Relaxed point defects in LiPb3SiSe4Br3 (P63)

Each is one defect in a periodic cell, named by the atoms that it adds and removes. Nearby atoms may have rearranged, and its site needn't be the most stable one. Unless it was free, the lattice is the bulk crystal's, which may come from another functional.

As in place of one Se atom (AsBr12Li4Pb12Se15Si4, charge -1), loosely relaxed in r2SCAN:
48
Lattice="11.1006 0 0 5.5503 9.6134 0 0 0 12.5743" pbc="T T T"
Pb 10.592 3.889 0.721
Pb 13.46 7.198 0.746
Pb 9.157 8.129 0.683
Br 8.95 0.702 0.813
Br 1.702 1.505 0.814
Br 6.001 7.394 0.818
Si 5.559 3.193 1.231
As 11.031 6.423 2.049
Se 5.184 1.096 2.057
Se 7.545 3.921 2.09
Se 3.931 4.564 2.06
Li 11.1 0.005 2.297
Pb 7.562 1.403 3.737
Pb 3.037 2.35 3.742
Pb 6.079 5.854 3.716
Br 14.947 8.144 3.948
Br 7.676 8.888 3.946
Br 10.68 2.21 3.958
Si 11.086 6.413 4.315
Se 12.728 5.053 5.204
Se 11.46 8.512 5.209
Se 5.579 3.206 5.252
Se 9.107 5.681 5.259
Li 0.002 0 5.462
Pb 10.62 3.785 6.892
Pb 13.571 7.275 6.892
Pb 9.078 8.162 6.879
Br 8.967 0.754 7.044
Br 5.953 7.381 7.05
Br 1.742 1.472 7.054
Si 5.565 3.195 7.515
Se 5.207 1.096 8.343
Se 3.921 4.548 8.345
Se 7.54 3.94 8.382
Se 11.063 6.412 8.384
Li 11.099 0.004 8.601
Pb 7.598 1.418 10.049
Pb 6.031 5.869 10.024
Pb 3.056 2.31 10.057
Br 14.961 8.182 10.137
Br 7.648 8.882 10.149
Br 10.702 2.182 10.161
Si 11.106 6.413 10.653
Se 5.585 3.203 11.547
Se 12.726 5.035 11.46
Se 9.107 5.696 11.48
Se 11.485 8.514 11.452
Li 11.095 0.001 11.731

As in place of one Se atom (AsBr12Li4Pb12Se15Si4, charge +1), loosely relaxed in r2SCAN:
48
Lattice="11.1006 0 0 5.5503 9.6134 0 0 0 12.5743" pbc="T T T"
Br 1.79 1.36 0.444
Pb 13.812 7.558 0.613
Br 9.054 0.872 0.724
Br 5.874 7.399 0.711
Pb 9.082 8.595 0.685
Si 5.411 3.19 1.246
Pb 12.012 4.023 1.207
As 10.993 6.759 1.914
Se 7.404 3.954 2.037
Se 5.161 1.098 2.144
Se 3.761 4.494 2.171
Li 16.639 9.612 2.233
Pb 7.729 1.483 3.657
Br 10.745 2.128 3.822
Pb 6.11 5.919 3.781
Br 7.598 8.823 3.765
Br 14.79 8.099 3.865
Pb 3.259 2.288 4.091
Si 10.757 6.26 4.313
Se 11.17 8.407 5.039
Se 12.482 4.988 5.139
Se 5.773 3.239 5.266
Se 8.856 5.475 5.297
Li 16.571 9.568 5.36
Pb 13.292 7.285 6.683
Br 8.926 0.787 6.895
Br 1.731 1.377 6.949
Br 5.823 7.371 6.944
Pb 8.892 7.973 7.044
Pb 10.479 3.595 7.084
Si 5.589 3.172 7.523
Se 3.822 4.456 8.213
Se 5.264 1.045 8.29
Li 11.041 0.015 8.499
Se 7.488 4.017 8.466
Se 10.823 6.213 8.697
Pb 3.003 2.171 9.901
Br 10.759 2.25 9.984
Pb 5.671 5.827 10.008
Br 7.638 8.653 10.025
Pb 7.54 1.48 10.108
Br 14.886 8.316 10.09
Si 11.316 6.423 10.912
Se 13.198 5.221 11.418
Se 11.508 8.61 11.521
Li 11.095 0.061 11.56
Se 5.416 3.174 11.55
Se 9.753 5.605 12.519

As in place of one Se atom (AsBr12Li4Pb12Se15Si4, charge +3), loosely relaxed in r2SCAN:
48
Lattice="11.1006 0 0 5.5503 9.6134 0 0 0 12.5743" pbc="T T T"
Pb 13.948 7.165 0.464
Pb 9.134 8.724 0.546
Pb 10.486 3.099 0.558
Br 1.753 1.489 0.717
Br 8.941 0.675 0.829
Br 6.104 7.478 0.828
Si 5.521 3.347 1.243
As 11.324 5.959 1.741
Se 5.125 1.3 2.131
Se 7.545 4.011 2.072
Se 3.906 4.701 2.126
Li 16.588 9.535 2.439
Se 11.123 7.9 3.154
Pb 7.588 1.634 3.75
Pb 6.052 6.02 3.743
Br 10.664 2.241 3.833
Pb 3.072 2.53 3.938
Br 14.891 8.152 4.085
Br 7.668 9.009 4.06
Si 10.812 5.89 4.154
Se 5.617 3.373 5.247
Se 12.586 5.104 5.287
Se 8.936 5.583 5.322
Li 10.943 0.123 5.472
Pb 8.734 8.325 6.914
Br 8.891 0.667 7.129
Br 1.622 1.474 7.148
Pb 10.509 3.85 7.121
Pb 13.72 7.108 7.219
Br 6.015 7.384 7.154
Si 5.588 3.253 7.494
Se 5.155 1.152 8.272
Se 7.539 3.969 8.441
Se 3.931 4.601 8.366
Li 11.019 0.032 8.6
Se 10.893 6.47 8.583
Pb 7.483 1.359 10.001
Pb 3.014 2.335 10.025
Pb 5.993 5.765 10.145
Br 14.988 8.128 10.192
Br 7.832 8.791 10.224
Br 10.648 2.218 10.31
Si 11.29 6.498 10.832
Se 12.91 5.031 11.392
Se 5.515 3.191 11.557
Se 11.651 8.611 11.603
Li 5.687 9.482 11.715
Se 9.544 5.888 12.354

As in place of one Se atom (AsBr12Li4Pb12Se15Si4, atomic moments summing to 0.6 μB), relaxed in r2SCAN:
48
Lattice="11.1006 0 0 5.5503 9.6134 0 0 0 12.5743" pbc="T T T"
Pb 13.491 7.271 0.625
Pb 9.061 8.27 0.649
Pb 10.745 3.851 0.684
Br 8.969 0.678 0.813
Br 1.706 1.467 0.785
Br 5.946 7.392 0.8
Si 5.561 3.192 1.216
Se 3.924 4.555 2.047
Se 5.197 1.096 2.057
Se 7.549 3.912 2.076
As 10.941 6.476 2.099
Li 5.543 9.602 2.309
Pb 7.585 1.428 3.744
Pb 6.056 5.845 3.706
Pb 3.068 2.341 3.766
Br 7.68 8.871 3.928
Br 10.688 2.206 3.954
Br 14.941 8.123 3.969
Si 11.065 6.416 4.405
Se 5.592 3.205 5.245
Se 12.73 5.059 5.205
Se 9.08 5.658 5.249
Se 11.46 8.528 5.218
Li 5.552 9.603 5.466
Pb 10.623 3.75 6.889
Pb 13.562 7.284 6.898
Pb 9.036 8.183 6.881
Br 8.981 0.735 7.077
Br 1.742 1.465 7.055
Br 5.961 7.381 7.073
Si 5.57 3.191 7.508
Se 5.215 1.086 8.325
Se 3.923 4.541 8.336
Se 7.553 3.933 8.368
Se 11.01 6.408 8.397
Li 5.55 9.608 8.626
Pb 7.609 1.452 10.024
Pb 3.081 2.291 10.023
Pb 6.027 5.848 10.007
Br 10.706 2.19 10.2
Br 14.936 8.144 10.198
Br 7.661 8.857 10.167
Si 11.072 6.419 10.656
Se 5.58 3.194 11.53
Se 12.753 5.073 11.451
Se 11.459 8.521 11.472
Se 9.137 5.667 11.59
Li 16.637 9.602 11.729

As in place of one Se atom (AsBr12Li4Pb12Se15Si4, charge +2, atomic moments summing to 0.5 μB), relaxed in r2SCAN:
48
Lattice="11.1006 0 0 5.5503 9.6134 0 0 0 12.5743" pbc="T T T"
Pb 10.587 3.564 0.349
Pb 13.714 7.4 0.522
Pb 8.965 8.346 0.46
Br 9.005 0.761 0.742
Br 1.74 1.441 0.738
Br 5.943 7.414 0.754
Si 5.543 3.241 1.216
Se 5.217 1.146 2.027
Se 7.549 4.012 2.004
Se 3.889 4.596 2.025
Li 11.046 0.007 2.351
As 11.179 7.227 2.583
Pb 7.642 1.64 3.699
Pb 3.11 2.347 3.741
Pb 5.972 5.899 3.677
Br 10.701 2.224 3.919
Br 14.948 8.146 3.927
Br 7.648 8.859 3.935
Si 11.048 6.064 4.57
Se 11.38 8.394 4.672
Se 5.574 3.277 5.227
Se 9.035 5.485 5.347
Li 11.002 0.026 5.43
Se 12.758 4.889 5.37
Pb 8.836 8.168 6.707
Br 8.959 0.646 7.111
Br 1.669 1.395 7.101
Pb 10.539 3.629 7.115
Br 6.033 7.344 7.098
Pb 13.76 6.994 7.168
Si 5.573 3.215 7.478
Se 5.145 1.111 8.26
Se 7.55 3.909 8.39
Se 3.964 4.578 8.405
Se 11.048 6.43 8.381
Li 5.541 9.54 8.583
Pb 7.492 1.353 9.965
Pb 3.068 2.306 10.054
Pb 6.149 5.777 10.154
Br 14.935 8.076 10.219
Br 7.698 8.867 10.215
Br 10.671 2.25 10.271
Si 11.101 6.47 10.655
Se 5.57 3.177 11.524
Se 12.721 5.115 11.538
Se 11.461 8.563 11.508
Se 9.142 5.736 11.589
Li 5.576 9.571 11.754
